Relaxed structures from a DFT study of HNEtMe adsorbed on Ir(111), with a quarter layer of O in fcc hollows (2×2)

They can include metastable forms and reference structures, such as a clean host or a free molecule. Learned potentials proposed many of the starting structures, and made any amorphous part.

A slab (C3H9Ir64NO4), relaxed in r2SCAN+rVV10 with the first 32 atoms held:
81
Lattice="10.8437 0 0 -5.4218 9.3909 0 0 0 29" pbc="T T F"
Ir 0 1.565 5
Ir 2.711 1.565 5
Ir 5.422 1.565 5
Ir 8.133 1.565 5
Ir -1.355 3.913 5
Ir 1.355 3.913 5
Ir 4.066 3.913 5
Ir 6.777 3.913 5
Ir -2.711 6.261 5
Ir 0 6.261 5
Ir 2.711 6.261 5
Ir 5.422 6.261 5
Ir -4.066 8.608 5
Ir -1.355 8.608 5
Ir 1.355 8.608 5
Ir 4.066 8.608 5
Ir 1.355 0.783 7.213
Ir 4.066 0.783 7.213
Ir 6.777 0.783 7.213
Ir 9.488 0.783 7.213
Ir 0 3.13 7.213
Ir 2.711 3.13 7.213
Ir 5.422 3.13 7.213
Ir 8.133 3.13 7.213
Ir -1.355 5.478 7.213
Ir 1.355 5.478 7.213
Ir 4.066 5.478 7.213
Ir 6.777 5.478 7.213
Ir -2.711 7.826 7.213
Ir 0 7.826 7.213
Ir 2.711 7.826 7.213
Ir 5.422 7.826 7.213
Ir 1.359 2.345 9.398
Ir 4.072 2.347 9.381
Ir 6.783 2.341 9.399
Ir -1.352 2.351 9.38
Ir -2.703 4.691 9.379
Ir 0 4.691 9.379
Ir 2.719 4.693 9.374
Ir 5.423 4.692 9.382
Ir -4.062 7.044 9.382
Ir -1.347 7.043 9.4
Ir 4.066 7.044 9.399
Ir 1.358 7.053 9.404
Ir -5.415 9.385 9.376
Ir -2.708 9.386 9.381
Ir 0.014 9.382 9.402
Ir 2.703 9.383 9.407
Ir 0.051 1.593 11.631
Ir 2.642 1.603 11.629
Ir 5.473 1.609 11.611
Ir 8.086 1.605 11.617
Ir 1.355 3.848 11.63
Ir -1.353 3.912 11.561
Ir 4.067 3.909 11.557
Ir 6.778 3.857 11.63
Ir -2.663 6.287 11.632
Ir -0.064 6.286 11.625
Ir 2.766 6.271 11.6
Ir 5.373 6.287 11.63
Ir -1.363 8.534 11.63
Ir -4.062 8.607 11.557
Ir 4.086 8.553 11.611
Ir 1.377 8.61 11.708
O 4.045 0.783 12.829
O 1.341 5.47 12.849
O 9.489 0.784 12.856
O 6.776 5.476 12.853
H 2.894 7.065 13.918
N 1.36 8.526 13.91
H 0.516 7.963 14.022
H 5.623 0.865 14.3
H 7.385 1.091 14.387
C 6.56 0.42 14.617
C 2.463 7.79 14.608
H 3.24 8.525 14.827
H 1.224 6.315 15.567
H 6.528 0.243 15.695
C 1.968 7.066 15.845
H 2.802 6.545 16.316
H 1.533 7.737 16.587

A slab (C3H9Ir64NO4), relaxed in r2SCAN+rVV10 with the first 32 atoms held:
81
Lattice="10.8437 0 0 -5.4218 9.3909 0 0 0 29" pbc="T T F"
Ir 0 1.565 5
Ir 2.711 1.565 5
Ir 5.422 1.565 5
Ir 8.133 1.565 5
Ir -1.355 3.913 5
Ir 1.355 3.913 5
Ir 4.066 3.913 5
Ir 6.777 3.913 5
Ir -2.711 6.261 5
Ir 0 6.261 5
Ir 2.711 6.261 5
Ir 5.422 6.261 5
Ir -4.066 8.608 5
Ir -1.355 8.608 5
Ir 1.355 8.608 5
Ir 4.066 8.608 5
Ir 1.355 0.783 7.213
Ir 4.066 0.783 7.213
Ir 6.777 0.783 7.213
Ir 9.488 0.783 7.213
Ir 0 3.13 7.213
Ir 2.711 3.13 7.213
Ir 5.422 3.13 7.213
Ir 8.133 3.13 7.213
Ir -1.355 5.478 7.213
Ir 1.355 5.478 7.213
Ir 4.066 5.478 7.213
Ir 6.777 5.478 7.213
Ir -2.711 7.826 7.213
Ir 0 7.826 7.213
Ir 2.711 7.826 7.213
Ir 5.422 7.826 7.213
Ir -1.352 2.349 9.38
Ir 1.361 2.346 9.398
Ir 4.072 2.349 9.381
Ir 6.781 2.341 9.4
Ir -2.704 4.69 9.379
Ir -0.001 4.691 9.379
Ir 2.719 4.693 9.377
Ir 5.423 4.692 9.382
Ir -4.063 7.044 9.382
Ir -1.348 7.042 9.398
Ir 4.065 7.044 9.4
Ir 1.358 7.054 9.407
Ir -5.417 9.386 9.376
Ir -2.709 9.386 9.379
Ir 0.014 9.384 9.399
Ir 2.703 9.384 9.407
Ir 0.064 1.601 11.627
Ir 2.652 1.603 11.631
Ir 5.479 1.611 11.628
Ir 8.075 1.607 11.626
Ir -1.354 3.909 11.56
Ir 1.358 3.855 11.631
Ir 4.069 3.912 11.557
Ir 6.779 3.859 11.632
Ir -2.663 6.287 11.627
Ir -0.058 6.277 11.611
Ir 2.768 6.276 11.617
Ir 5.373 6.291 11.633
Ir -1.373 8.548 11.603
Ir 4.08 8.549 11.608
Ir -4.066 8.61 11.557
Ir 1.355 8.59 11.708
O 4.066 0.798 12.841
O 9.499 0.803 12.837
O 1.352 5.476 12.856
O 6.778 5.48 12.852
H -0.742 8.1 13.928
N 1.304 8.653 13.909
H 6.69 0.276 14.019
H 3.387 8.732 14.29
H 2.654 7.114 14.389
C 0.102 8.102 14.616
C 2.518 8.17 14.614
H 0.326 7.06 14.85
H 4.908 0.55 15.549
H 2.388 8.297 15.692
C -0.256 8.921 15.841
H -1.132 8.485 16.323
H 0.547 8.956 16.579

A slab (C3H9Ir64NO4), relaxed in r2SCAN+rVV10 with the first 32 atoms held:
81
Lattice="10.8437 0 0 -5.4218 9.3909 0 0 0 29" pbc="T T F"
Ir 0 1.565 5
Ir 2.711 1.565 5
Ir 5.422 1.565 5
Ir 8.133 1.565 5
Ir -1.355 3.913 5
Ir 1.355 3.913 5
Ir 4.066 3.913 5
Ir 6.777 3.913 5
Ir -2.711 6.261 5
Ir 0 6.261 5
Ir 2.711 6.261 5
Ir 5.422 6.261 5
Ir -4.066 8.608 5
Ir -1.355 8.608 5
Ir 1.355 8.608 5
Ir 4.066 8.608 5
Ir 1.355 0.783 7.213
Ir 4.066 0.783 7.213
Ir 6.777 0.783 7.213
Ir 9.488 0.783 7.213
Ir 0 3.13 7.213
Ir 2.711 3.13 7.213
Ir 5.422 3.13 7.213
Ir 8.133 3.13 7.213
Ir -1.355 5.478 7.213
Ir 1.355 5.478 7.213
Ir 4.066 5.478 7.213
Ir 6.777 5.478 7.213
Ir -2.711 7.826 7.213
Ir 0 7.826 7.213
Ir 2.711 7.826 7.213
Ir 5.422 7.826 7.213
Ir -1.355 2.348 9.381
Ir 1.36 2.348 9.395
Ir 4.074 2.348 9.383
Ir 6.781 2.34 9.399
Ir -2.704 4.69 9.378
Ir -0.002 4.69 9.376
Ir 2.72 4.691 9.374
Ir 5.423 4.691 9.381
Ir -4.064 7.045 9.381
Ir -1.347 7.042 9.396
Ir 1.358 7.05 9.401
Ir 4.064 7.044 9.399
Ir -5.418 9.386 9.377
Ir -2.708 9.386 9.379
Ir 0.016 9.381 9.405
Ir 2.699 9.38 9.414
Ir 0.073 1.608 11.624
Ir 2.648 1.608 11.627
Ir 5.481 1.605 11.63
Ir 8.076 1.602 11.621
Ir -1.354 3.91 11.56
Ir 1.358 3.859 11.627
Ir 4.07 3.91 11.556
Ir 6.78 3.856 11.631
Ir -2.665 6.286 11.627
Ir -0.063 6.273 11.601
Ir 2.778 6.273 11.61
Ir 5.376 6.288 11.634
Ir -1.374 8.545 11.609
Ir 4.077 8.541 11.619
Ir -4.067 8.61 11.556
Ir 1.347 8.592 11.736
O 4.049 0.8 12.828
O 9.518 0.806 12.818
O 1.356 5.484 12.86
O 6.779 5.477 12.853
H 1.585 7.239 13.872
N 1.32 8.223 13.929
H -0.671 7.555 14.141
H 7.25 1.499 14.245
H 3.309 8.773 14.278
C 0.016 8.244 14.631
H -0.41 9.242 14.605
C 2.356 8.864 14.792
C 7.479 0.915 15.14
H 8.36 1.359 15.604
H 0.167 7.93 15.668
H 2.411 8.262 15.708
H 6.644 1.009 15.835

A slab (C3H9Ir64NO4), relaxed in r2SCAN+rVV10 with the first 32 atoms held:
81
Lattice="10.8437 0 0 -5.4218 9.3909 0 0 0 29" pbc="T T F"
Ir 0 1.565 5
Ir 2.711 1.565 5
Ir 5.422 1.565 5
Ir 8.133 1.565 5
Ir -1.355 3.913 5
Ir 1.355 3.913 5
Ir 4.066 3.913 5
Ir 6.777 3.913 5
Ir -2.711 6.261 5
Ir 0 6.261 5
Ir 2.711 6.261 5
Ir 5.422 6.261 5
Ir -4.066 8.608 5
Ir -1.355 8.608 5
Ir 1.355 8.608 5
Ir 4.066 8.608 5
Ir 1.355 0.783 7.213
Ir 4.066 0.783 7.213
Ir 6.777 0.783 7.213
Ir 9.488 0.783 7.213
Ir 0 3.13 7.213
Ir 2.711 3.13 7.213
Ir 5.422 3.13 7.213
Ir 8.133 3.13 7.213
Ir -1.355 5.478 7.213
Ir 1.355 5.478 7.213
Ir 4.066 5.478 7.213
Ir 6.777 5.478 7.213
Ir -2.711 7.826 7.213
Ir 0 7.826 7.213
Ir 2.711 7.826 7.213
Ir 5.422 7.826 7.213
Ir -1.352 2.349 9.378
Ir 1.362 2.343 9.394
Ir 6.78 2.341 9.398
Ir 4.071 2.351 9.378
Ir -2.702 4.691 9.378
Ir 0.002 4.692 9.379
Ir 2.718 4.697 9.38
Ir 5.422 4.694 9.381
Ir -4.064 7.043 9.381
Ir -1.348 7.044 9.398
Ir 4.064 7.045 9.4
Ir 1.358 7.059 9.414
Ir -5.418 9.384 9.379
Ir -2.712 9.385 9.379
Ir 0.01 9.385 9.396
Ir 2.7 9.381 9.412
Ir 0.066 1.596 11.626
Ir 2.662 1.591 11.626
Ir 5.466 1.618 11.606
Ir 8.091 1.607 11.604
Ir 1.36 3.826 11.624
Ir -1.35 3.912 11.559
Ir 4.066 3.914 11.556
Ir 6.781 3.86 11.627
Ir -2.665 6.284 11.63
Ir -0.064 6.287 11.616
Ir 2.77 6.289 11.623
Ir 5.371 6.289 11.634
Ir -1.378 8.538 11.613
Ir 4.071 8.544 11.628
Ir -4.067 8.606 11.556
Ir 1.35 8.623 11.736
O 9.514 0.79 12.835
O 1.358 5.438 12.817
O 4.073 0.777 12.857
O 6.778 5.476 12.853
N 1.033 8.822 13.927
H 0.045 9.07 13.872
H 6.841 1.496 14.136
H 3.109 7.068 14.235
H 0.54 6.819 14.284
H 8.189 0.448 14.597
C 7.111 0.562 14.626
C 1.09 7.606 14.793
C 2.494 7.16 15.134
H 2.451 6.177 15.605
H 6.766 0.583 15.664
H 0.543 7.855 15.711
H 2.992 7.845 15.821

A slab (C3H9Ir64NO4), relaxed in r2SCAN+rVV10 with the first 32 atoms held:
81
Lattice="10.8437 0 0 -5.4218 9.3909 0 0 0 29" pbc="T T F"
Ir 0 1.565 5
Ir 2.711 1.565 5
Ir 5.422 1.565 5
Ir 8.133 1.565 5
Ir -1.355 3.913 5
Ir 1.355 3.913 5
Ir 4.066 3.913 5
Ir 6.777 3.913 5
Ir -2.711 6.261 5
Ir 0 6.261 5
Ir 2.711 6.261 5
Ir 5.422 6.261 5
Ir -4.066 8.608 5
Ir -1.355 8.608 5
Ir 1.355 8.608 5
Ir 4.066 8.608 5
Ir 1.355 0.783 7.213
Ir 4.066 0.783 7.213
Ir 6.777 0.783 7.213
Ir 9.488 0.783 7.213
Ir 0 3.13 7.213
Ir 2.711 3.13 7.213
Ir 5.422 3.13 7.213
Ir 8.133 3.13 7.213
Ir -1.355 5.478 7.213
Ir 1.355 5.478 7.213
Ir 4.066 5.478 7.213
Ir 6.777 5.478 7.213
Ir -2.711 7.826 7.213
Ir 0 7.826 7.213
Ir 2.711 7.826 7.213
Ir 5.422 7.826 7.213
Ir -1.352 2.348 9.384
Ir 1.361 2.346 9.401
Ir 6.778 2.347 9.402
Ir 4.068 2.351 9.394
Ir -2.703 4.691 9.377
Ir 0.003 4.69 9.384
Ir 2.72 4.69 9.389
Ir 5.421 4.691 9.394
Ir -4.062 7.045 9.381
Ir -1.351 7.04 9.405
Ir 1.361 7.045 9.383
Ir 4.072 7.038 9.402
Ir -5.414 9.386 9.381
Ir -2.711 9.386 9.382
Ir 0.007 9.389 9.38
Ir 2.712 9.387 9.384
Ir 0.053 1.594 11.634
Ir 2.649 1.591 11.628
Ir 5.482 1.584 11.624
Ir 8.081 1.596 11.636
Ir 1.348 3.845 11.629
Ir -1.354 3.912 11.56
Ir 4.071 3.909 11.605
Ir 6.79 3.852 11.62
Ir -2.657 6.288 11.631
Ir -0.054 6.292 11.636
Ir 2.765 6.302 11.628
Ir 5.372 6.301 11.625
Ir -1.354 8.542 11.635
Ir 4.067 8.548 11.634
Ir -4.064 8.605 11.561
Ir 1.357 8.606 11.56
O 4.061 0.778 12.848
O 9.489 0.781 12.85
O 1.362 5.475 12.848
O 6.773 5.479 12.865
H 4.154 3.857 13.355
H 5.811 1.917 14.406
H 4.053 5.253 14.506
C 4.228 4.181 14.595
H 2.149 3.725 14.726
H 6.202 4.522 14.659
H 3.194 2.325 14.99
N 5.492 3.911 15.047
C 3.084 3.394 15.177
C 5.926 2.551 15.297
H 6.978 2.566 15.574
H 5.351 2.109 16.112
H 3.04 3.567 16.256

A slab (C3H9Ir64NO4), relaxed in rev-vdW-DF2 with the first 32 atoms held:
81
Lattice="10.9141 0 0 -5.4571 9.4519 0 0 0 29.1885" pbc="T T F"
Ir 0 1.575 5.033
Ir 2.729 1.575 5.033
Ir 5.457 1.575 5.033
Ir 8.186 1.575 5.033
Ir -1.364 3.938 5.033
Ir 1.364 3.938 5.033
Ir 4.092 3.938 5.033
Ir 6.821 3.938 5.033
Ir -2.729 6.302 5.033
Ir 0 6.302 5.033
Ir 2.729 6.302 5.033
Ir 5.457 6.302 5.033
Ir -4.092 8.664 5.033
Ir -1.364 8.664 5.033
Ir 1.364 8.664 5.033
Ir 4.092 8.664 5.033
Ir 1.364 0.788 7.26
Ir 4.092 0.788 7.26
Ir 6.821 0.788 7.26
Ir 9.55 0.788 7.26
Ir 0 3.15 7.26
Ir 2.729 3.15 7.26
Ir 5.457 3.15 7.26
Ir 8.186 3.15 7.26
Ir -1.364 5.514 7.26
Ir 1.364 5.514 7.26
Ir 4.092 5.514 7.26
Ir 6.821 5.514 7.26
Ir -2.729 7.877 7.26
Ir 0 7.877 7.26
Ir 2.729 7.877 7.26
Ir 5.457 7.877 7.26
Ir -1.362 2.365 9.442
Ir 4.098 2.362 9.442
Ir -2.723 4.723 9.441
Ir -0.001 4.722 9.441
Ir 2.735 4.723 9.435
Ir 5.458 4.723 9.443
Ir -4.089 7.09 9.443
Ir -5.452 9.447 9.437
Ir -2.725 9.448 9.442
Ir 1.368 2.361 9.465
Ir 6.826 2.357 9.466
Ir -1.356 7.089 9.467
Ir 1.366 7.1 9.466
Ir 4.092 7.09 9.466
Ir 0.013 9.443 9.464
Ir 2.719 9.444 9.469
Ir -1.362 3.937 11.635
Ir 4.094 3.934 11.632
Ir -4.088 8.664 11.631
Ir 0.046 1.602 11.704
Ir 2.665 1.611 11.702
Ir 5.502 1.616 11.682
Ir 8.143 1.613 11.691
Ir 1.363 3.879 11.702
Ir 6.821 3.887 11.703
Ir -2.686 6.325 11.704
Ir -0.06 6.323 11.697
Ir 2.78 6.307 11.671
Ir 5.414 6.325 11.703
Ir -1.372 8.596 11.703
Ir 4.114 8.616 11.68
Ir 1.387 8.665 11.783
O 4.069 0.789 12.923
O 9.552 0.791 12.949
O 1.349 5.504 12.942
O 6.821 5.512 12.946
H 2.962 7.144 13.984
N 1.372 8.556 14.006
H 0.544 7.951 14.105
H 5.587 0.783 14.418
H 7.35 1.092 14.502
C 6.552 0.375 14.73
C 2.51 7.852 14.692
H 3.27 8.617 14.911
H 1.328 6.317 15.656
H 6.531 0.186 15.814
C 2.055 7.097 15.931
H 2.921 6.595 16.386
H 1.607 7.749 16.694

A slab (C3H9Ir64NO4), relaxed in vdW-DF2 with the first 32 atoms held:
81
Lattice="11.2731 0 0 -5.6365 9.7628 0 0 0 30.1484" pbc="T T F"
Ir 0 1.627 5.198
Ir 2.818 1.627 5.198
Ir 5.637 1.627 5.198
Ir 8.455 1.627 5.198
Ir -1.409 4.068 5.198
Ir 1.409 4.068 5.198
Ir 4.227 4.068 5.198
Ir 7.045 4.068 5.198
Ir -2.818 6.509 5.198
Ir 0 6.509 5.198
Ir 2.818 6.509 5.198
Ir 5.637 6.509 5.198
Ir -4.227 8.949 5.198
Ir -1.409 8.949 5.198
Ir 1.409 8.949 5.198
Ir 4.227 8.949 5.198
Ir 1.409 0.814 7.499
Ir 4.227 0.814 7.499
Ir 7.045 0.814 7.499
Ir 9.864 0.814 7.499
Ir 0 3.254 7.499
Ir 2.818 3.254 7.499
Ir 5.637 3.254 7.499
Ir 8.455 3.254 7.499
Ir -1.409 5.695 7.499
Ir 1.409 5.695 7.499
Ir 4.227 5.695 7.499
Ir 7.045 5.695 7.499
Ir -2.818 8.136 7.499
Ir 0 8.136 7.499
Ir 2.818 8.136 7.499
Ir 5.637 8.136 7.499
Ir -1.408 2.442 9.741
Ir 4.231 2.439 9.743
Ir -2.81 4.878 9.738
Ir -0.001 4.879 9.741
Ir 2.826 4.878 9.735
Ir 5.637 4.88 9.742
Ir -4.224 7.323 9.742
Ir -5.631 9.757 9.737
Ir -2.816 9.76 9.744
Ir 1.409 2.44 9.769
Ir 7.048 2.436 9.762
Ir -1.403 7.324 9.767
Ir 1.41 7.332 9.772
Ir 4.224 7.325 9.761
Ir 0.015 9.753 9.767
Ir 2.807 9.755 9.778
Ir -1.407 4.066 12.006
Ir 4.227 4.062 12.001
Ir -4.223 8.949 12.002
Ir 0.083 1.678 12.114
Ir 2.703 1.691 12.107
Ir 5.725 1.699 12.077
Ir 8.364 1.695 12.096
Ir 1.404 3.962 12.112
Ir 7.047 3.977 12.109
Ir 2.915 6.539 12.071
Ir -2.741 6.551 12.11
Ir -0.109 6.551 12.1
Ir 5.55 6.557 12.107
Ir -1.424 8.829 12.104
Ir 4.248 8.847 12.085
Ir 1.427 8.949 12.174
O 4.212 0.818 13.225
O 9.857 0.811 13.263
O 1.4 5.693 13.257
O 7.04 5.695 13.277
H 2.925 7.387 14.536
N 1.37 8.838 14.515
H 0.549 8.233 14.593
H 5.745 0.755 14.883
H 7.489 1.074 15.036
C 6.692 0.361 15.235
C 2.513 8.124 15.219
H 3.285 8.873 15.404
H 6.626 0.181 16.311
H 1.31 6.655 16.276
C 2.066 7.411 16.505
H 2.924 6.899 16.945
H 1.667 8.096 17.254
